Relaxed structures from a DFT study of Nb on Hf's site next to interstitial N in HfO2 (P21/c)

They can include metastable forms, forms that only their symmetry keeps from distorting, and reference structures, such as a clean host or a free molecule. Many lattices were held, and may come from another functional. Learned potentials proposed many of the starting structures, and made any amorphous part.

A supercell with the defect (31 Hf, 1 N, 1 Nb and 64 O atoms, charge +4), relaxed in r2SCAN:
97
Lattice="1.7293 0 -10.4475 9.3624 0 5.2101 -5.1136 -10.3633 0.0068" pbc="T T T"
O -1.418 -8.553 -9.608
Hf 0.382 -2.408 -9.38
Hf -2.546 -10.238 -8.936
O -0.791 -5.987 -8.697
O 4.336 -0.849 -8.639
Nb -0.393 -7.772 -8.223
O 1.056 -9.048 -7.918
O 1.025 -3.831 -7.911
O 1.584 -1.319 -7.724
O 1.395 -6.548 -7.649
O -1.541 -9.253 -7.215
O 3.33 -4.329 -7.023
Hf 5.095 -5.377 -6.762
Hf 0 -5.219 -6.677
Hf 5.156 -0.286 -6.734
Hf 2.255 -7.957 -6.251
O -1.054 -7.03 -6.346
Hf 2.212 -2.771 -6.281
Hf 7.307 -2.841 -6.334
O 3.945 -6.894 -6.009
O 3.885 -1.649 -6.013
O 0.661 -9.127 -5.34
O 5.747 -9.13 -5.342
O 0.638 -3.864 -5.282
O 5.704 -3.918 -5.342
O 1.074 -6.399 -5.087
O 6.259 -6.431 -5.14
O 6.252 -1.29 -5.141
O 1.116 -1.232 -5.117
O -2.148 -8.652 -4.498
O 2.943 -8.604 -4.368
O 8.025 -3.459 -4.424
O 2.952 -3.438 -4.415
Hf -0.405 -7.602 -4.144
Hf 4.679 -7.546 -4.12
Hf -0.458 -2.35 -4.122
Hf 4.661 -2.361 -4.13
Hf 1.783 -10.183 -3.724
Hf -3.379 -10.139 -3.698
Hf 1.797 -4.956 -3.691
Hf 6.808 -4.923 -3.72
O -1.609 -6.058 -3.515
O 8.639 -0.873 -3.46
O 3.518 -6.024 -3.427
O 3.462 -0.852 -3.415
O 0.215 -9.034 -2.748
O 5.356 -9.047 -2.686
O 0.182 -3.844 -2.708
O 5.292 -3.825 -2.72
O 0.708 -6.513 -2.512
O 5.815 -6.519 -2.516
O 0.679 -1.334 -2.505
O 5.788 -1.323 -2.526
O -2.657 -9.48 -1.796
O 2.529 -9.538 -1.838
O 2.498 -4.322 -1.792
O 7.573 -4.325 -1.775
Hf -0.85 -5.32 -1.633
Hf 4.168 -0.208 -1.586
Hf 4.24 -5.348 -1.537
Hf 9.348 -0.244 -1.537
Hf 1.451 -7.999 -1.202
Hf 6.345 -7.974 -1.068
Hf 1.335 -2.818 -1.067
Hf 6.434 -2.764 -1.083
O -1.832 -7.119 -0.847
O 3.069 -6.882 -0.824
O 3.043 -1.727 -0.814
O 8.172 -1.733 -0.818
O -0.391 -8.816 -0.194
O 4.844 -9.101 -0.108
O -0.213 -4.031 -0.09
O 4.873 -3.882 -0.112
O 0.092 -6.618 0.058
O 5.37 -6.434 0.084
O 0.23 -1.295 0.1
O 5.324 -1.078 0.072
N -0.979 -7.551 0.17
O 2.032 -8.648 0.728
O 2.048 -3.466 0.846
O 7.156 -3.402 0.844
Hf 3.759 -7.555 1.079
Hf 3.775 -2.365 1.072
Hf 6.005 -4.957 1.492
Hf 0.941 -10.127 1.556
Hf 0.859 -4.983 1.589
O 2.547 -6.092 1.813
O 7.731 -0.831 1.791
O 4.4 -9.022 2.498
O 4.434 -3.856 2.491
O 4.925 -6.529 2.696
O 4.934 -1.348 2.707
O 1.629 -9.499 3.447
O 6.717 -4.438 3.438
Hf 8.469 -0.246 3.689
Hf 5.487 -8 4.09
O 7.322 -1.802 4.358

A supercell with the defect (31 Hf, 1 N, 1 Nb and 64 O atoms, charge +4), relaxed in HSE06:
97
Lattice="1.7293 0 -10.4475 9.3624 0 5.2101 -5.1136 -10.3633 0.0068" pbc="T T T"
O -1.406 -8.561 -9.606
Hf 0.375 -2.406 -9.379
Hf -2.542 -10.238 -8.931
O -0.805 -6.006 -8.686
O 4.324 -0.868 -8.616
Nb -0.386 -7.779 -8.228
O 1.056 -9.053 -7.923
O 1.035 -3.838 -7.92
O 1.574 -1.315 -7.717
O 1.38 -6.556 -7.645
O -1.53 -9.241 -7.225
O 3.342 -4.309 -7.045
Hf 5.091 -5.379 -6.762
Hf 0 -5.223 -6.684
Hf 5.153 -0.287 -6.73
O -1.055 -7.03 -6.351
Hf 2.217 -2.769 -6.281
Hf 7.31 -2.842 -6.332
Hf 2.258 -7.957 -6.249
O 3.929 -6.872 -5.986
O 3.875 -1.634 -5.992
O 0.672 -9.124 -5.344
O 5.762 -9.13 -5.347
O 0.646 -3.863 -5.294
O 5.716 -3.919 -5.348
O 1.062 -6.398 -5.082
O 6.248 -6.435 -5.133
O 6.239 -1.291 -5.133
O 1.104 -1.233 -5.11
O -2.142 -8.663 -4.511
O 2.959 -8.625 -4.39
O 2.963 -3.456 -4.436
O 8.035 -3.477 -4.443
Hf -0.408 -7.605 -4.146
Hf 4.675 -7.544 -4.12
Hf -0.461 -2.352 -4.125
Hf 4.656 -2.361 -4.129
Hf 1.787 -10.181 -3.722
Hf -3.377 -10.138 -3.698
Hf 1.8 -4.956 -3.694
Hf 6.812 -4.923 -3.721
O -1.617 -6.07 -3.506
O 3.501 -6.046 -3.404
O 3.449 -0.869 -3.395
O 8.624 -0.893 -3.437
O 0.225 -9.036 -2.756
O 5.369 -9.047 -2.688
O 0.19 -3.849 -2.717
O 5.3 -3.829 -2.728
O 0.701 -6.511 -2.51
O 5.8 -6.515 -2.509
O 0.666 -1.334 -2.499
O 5.775 -1.322 -2.518
O 2.545 -9.512 -1.86
O -2.652 -9.47 -1.81
O 2.509 -4.301 -1.813
O 7.586 -4.307 -1.795
Hf -0.851 -5.319 -1.64
Hf 4.159 -0.21 -1.586
Hf 4.233 -5.347 -1.537
Hf 9.343 -0.243 -1.535
Hf 1.455 -7.994 -1.204
Hf 6.348 -7.971 -1.069
Hf 1.339 -2.819 -1.067
Hf 6.441 -2.768 -1.086
O -1.835 -7.107 -0.831
O 3.049 -6.857 -0.798
O 3.03 -1.71 -0.794
O 8.157 -1.711 -0.797
O -0.4 -8.776 -0.211
O 4.852 -9.097 -0.112
O -0.199 -4.03 -0.101
O 4.883 -3.878 -0.119
O 0.075 -6.62 0.058
O 5.359 -6.438 0.09
O 0.22 -1.296 0.11
O 5.307 -1.067 0.083
N -0.975 -7.545 0.161
O 2.036 -8.668 0.71
O 2.061 -3.48 0.828
O 7.166 -3.42 0.823
Hf 3.752 -7.556 1.081
Hf 3.773 -2.36 1.073
Hf 6.009 -4.956 1.491
Hf 0.951 -10.133 1.565
Hf 0.869 -4.974 1.587
O 2.534 -6.11 1.835
O 7.719 -0.852 1.814
O 4.41 -9.023 2.494
O 4.444 -3.858 2.485
O 4.914 -6.53 2.706
O 4.925 -1.347 2.717
O 1.643 -9.479 3.43
O 6.73 -4.416 3.416
Hf 8.468 -0.247 3.693
Hf 5.494 -8.001 4.094
O 7.309 -1.781 4.38

A supercell with the defect (31 Hf, 1 N, 1 Nb and 64 O atoms, charge +4), relaxed in PBEsol:
97
Lattice="1.7293 0 -10.4475 9.3624 0 5.2101 -5.1136 -10.3633 0.0068" pbc="T T T"
O -1.422 -8.546 -9.608
Hf 0.385 -2.402 -9.379
Hf -2.547 -10.231 -8.937
O -0.795 -5.986 -8.69
O 4.335 -0.847 -8.638
Nb -0.394 -7.772 -8.217
O 1.059 -9.049 -7.915
O 1.028 -3.831 -7.91
O 1.387 -6.555 -7.653
O 1.583 -1.321 -7.728
O -1.539 -9.252 -7.216
O 3.332 -4.33 -7.025
Hf 5.098 -5.382 -6.762
Hf 0.003 -5.223 -6.678
Hf 5.158 -0.287 -6.735
Hf 2.252 -7.963 -6.252
O -1.053 -7.031 -6.34
Hf 2.211 -2.775 -6.282
Hf 7.305 -2.845 -6.334
O 3.942 -6.894 -6.007
O 3.884 -1.649 -6.013
O 0.662 -9.128 -5.337
O 5.747 -9.131 -5.343
O 0.64 -3.864 -5.28
O 5.705 -3.918 -5.341
O 1.074 -6.396 -5.09
O 6.257 -6.43 -5.143
O 6.253 -1.289 -5.142
O 1.116 -1.232 -5.119
O -2.146 -8.651 -4.499
O 2.945 -8.604 -4.368
O 8.028 -3.461 -4.427
O 2.956 -3.438 -4.418
Hf -0.402 -7.598 -4.144
Hf 4.681 -7.541 -4.12
Hf 4.664 -2.354 -4.131
Hf -0.455 -2.346 -4.123
Hf 1.781 -10.178 -3.724
Hf -3.38 -10.133 -3.699
Hf 1.797 -4.951 -3.692
Hf 6.806 -4.919 -3.72
O -1.613 -6.061 -3.509
O 8.636 -0.873 -3.457
O 3.518 -6.023 -3.426
O 3.46 -0.851 -3.414
O 0.216 -9.032 -2.746
O 5.358 -9.046 -2.685
O 0.184 -3.844 -2.707
O 5.293 -3.821 -2.719
O 0.708 -6.514 -2.514
O 5.814 -6.517 -2.517
O 0.679 -1.335 -2.508
O 5.787 -1.321 -2.526
O -2.655 -9.478 -1.798
O 2.531 -9.539 -1.839
O 2.501 -4.322 -1.794
O 7.574 -4.325 -1.779
Hf -0.848 -5.325 -1.634
Hf 4.169 -0.21 -1.585
Hf 4.244 -5.351 -1.537
Hf 9.351 -0.248 -1.537
Hf 1.45 -8.003 -1.201
Hf 6.345 -7.976 -1.071
Hf 1.333 -2.823 -1.067
Hf 6.433 -2.768 -1.085
O -1.837 -7.124 -0.838
O 3.067 -6.88 -0.824
O 3.04 -1.726 -0.812
O 8.17 -1.732 -0.816
O -0.39 -8.818 -0.188
O 4.846 -9.101 -0.108
O -0.211 -4.032 -0.09
O 4.874 -3.883 -0.11
O 0.082 -6.619 0.058
O 5.369 -6.434 0.083
O 0.231 -1.293 0.097
O 5.323 -1.081 0.073
N -0.986 -7.551 0.173
O 2.036 -8.647 0.727
O 2.051 -3.466 0.845
O 7.161 -3.406 0.839
Hf 3.763 -7.55 1.078
Hf 3.778 -2.359 1.072
Hf 6.005 -4.952 1.491
Hf 0.939 -10.122 1.555
Hf 0.86 -4.978 1.589
O 2.545 -6.093 1.816
O 7.728 -0.833 1.792
O 4.399 -9.022 2.497
O 4.435 -3.856 2.492
O 4.923 -6.53 2.693
O 4.934 -1.349 2.705
O 1.632 -9.5 3.444
O 6.719 -4.436 3.435
Hf 8.471 -0.252 3.688
Hf 5.482 -8.003 4.089
O 7.32 -1.8 4.361

A supercell with the defect (31 Hf, 1 N, 1 Nb and 64 O atoms, charge +4), relaxed in RPBE:
97
Lattice="1.7293 0 -10.4475 9.3624 0 5.2101 -5.1136 -10.3633 0.0068" pbc="T T T"
O -1.436 -8.531 -9.599
Hf 0.391 -2.408 -9.382
Hf -2.547 -10.235 -8.939
O -0.767 -5.966 -8.723
O 4.362 -0.81 -8.682
Nb -0.401 -7.759 -8.22
O 1.052 -9.034 -7.921
O 1.01 -3.82 -7.899
O 1.408 -6.546 -7.662
O 1.601 -1.325 -7.732
O -1.553 -9.268 -7.196
O 3.303 -4.371 -6.984
Hf 5.098 -5.376 -6.764
Hf -0.003 -5.214 -6.669
Hf 5.162 -0.282 -6.743
Hf 2.249 -7.954 -6.251
O -1.051 -7.032 -6.348
Hf 2.209 -2.773 -6.278
Hf 7.307 -2.841 -6.337
O 3.975 -6.942 -6.054
O 3.905 -1.676 -6.049
O 0.645 -9.131 -5.335
O 5.729 -9.131 -5.336
O 0.628 -3.87 -5.262
O 5.688 -3.919 -5.336
O 6.273 -6.423 -5.15
O 6.272 -1.287 -5.154
O 1.09 -6.397 -5.096
O 1.131 -1.229 -5.125
O -2.162 -8.627 -4.47
O 2.93 -3.399 -4.377
O 8.006 -3.426 -4.391
O 2.911 -8.557 -4.325
Hf -0.401 -7.599 -4.14
Hf 4.683 -7.548 -4.122
Hf 4.667 -2.357 -4.134
Hf -0.456 -2.348 -4.119
Hf 1.782 -10.183 -3.728
Hf -3.382 -10.139 -3.695
Hf 1.798 -4.956 -3.686
Hf 6.805 -4.923 -3.718
O -1.592 -6.029 -3.538
O 3.552 -5.978 -3.472
O 8.67 -0.828 -3.506
O 3.485 -0.817 -3.449
O 0.202 -9.03 -2.737
O 5.337 -9.045 -2.681
O 0.169 -3.836 -2.694
O 5.282 -3.816 -2.711
O 0.719 -6.516 -2.516
O 5.834 -6.526 -2.526
O 0.695 -1.337 -2.512
O 5.805 -1.325 -2.538
O 2.497 -9.591 -1.798
O -2.676 -9.507 -1.766
O 2.474 -4.369 -1.751
O 7.545 -4.363 -1.738
Hf -0.853 -5.322 -1.626
Hf 4.173 -0.206 -1.588
Hf 4.249 -5.347 -1.539
Hf 9.353 -0.248 -1.54
Hf 1.454 -8.007 -1.202
Hf 6.341 -7.977 -1.066
Hf 1.332 -2.821 -1.063
Hf 6.429 -2.759 -1.08
O -1.826 -7.142 -0.867
O 3.11 -6.931 -0.875
O 3.067 -1.764 -0.851
O 8.203 -1.781 -0.857
O -0.392 -8.847 -0.171
O 4.834 -9.109 -0.101
O -0.229 -4.04 -0.074
O 4.861 -3.889 -0.104
O 0.097 -6.626 0.057
O 5.385 -6.427 0.078
O 0.244 -1.291 0.088
O 5.343 -1.08 0.059
N -0.986 -7.563 0.171
O 2.017 -8.608 0.759
O 2.023 -3.434 0.884
O 7.13 -3.362 0.885
Hf 3.766 -7.552 1.075
Hf 3.775 -2.368 1.069
Hf 0.934 -10.121 1.548
Hf 6.005 -4.956 1.493
Hf 0.847 -4.993 1.596
O 2.568 -6.055 1.771
O 7.758 -0.787 1.75
O 4.382 -9.017 2.505
O 4.42 -3.853 2.498
O 4.939 -6.532 2.681
O 4.95 -1.351 2.691
O 1.596 -9.544 3.484
O 6.689 -4.483 3.478
Hf 8.466 -0.247 3.686
Hf 5.477 -7.997 4.086
O 7.354 -1.85 4.314
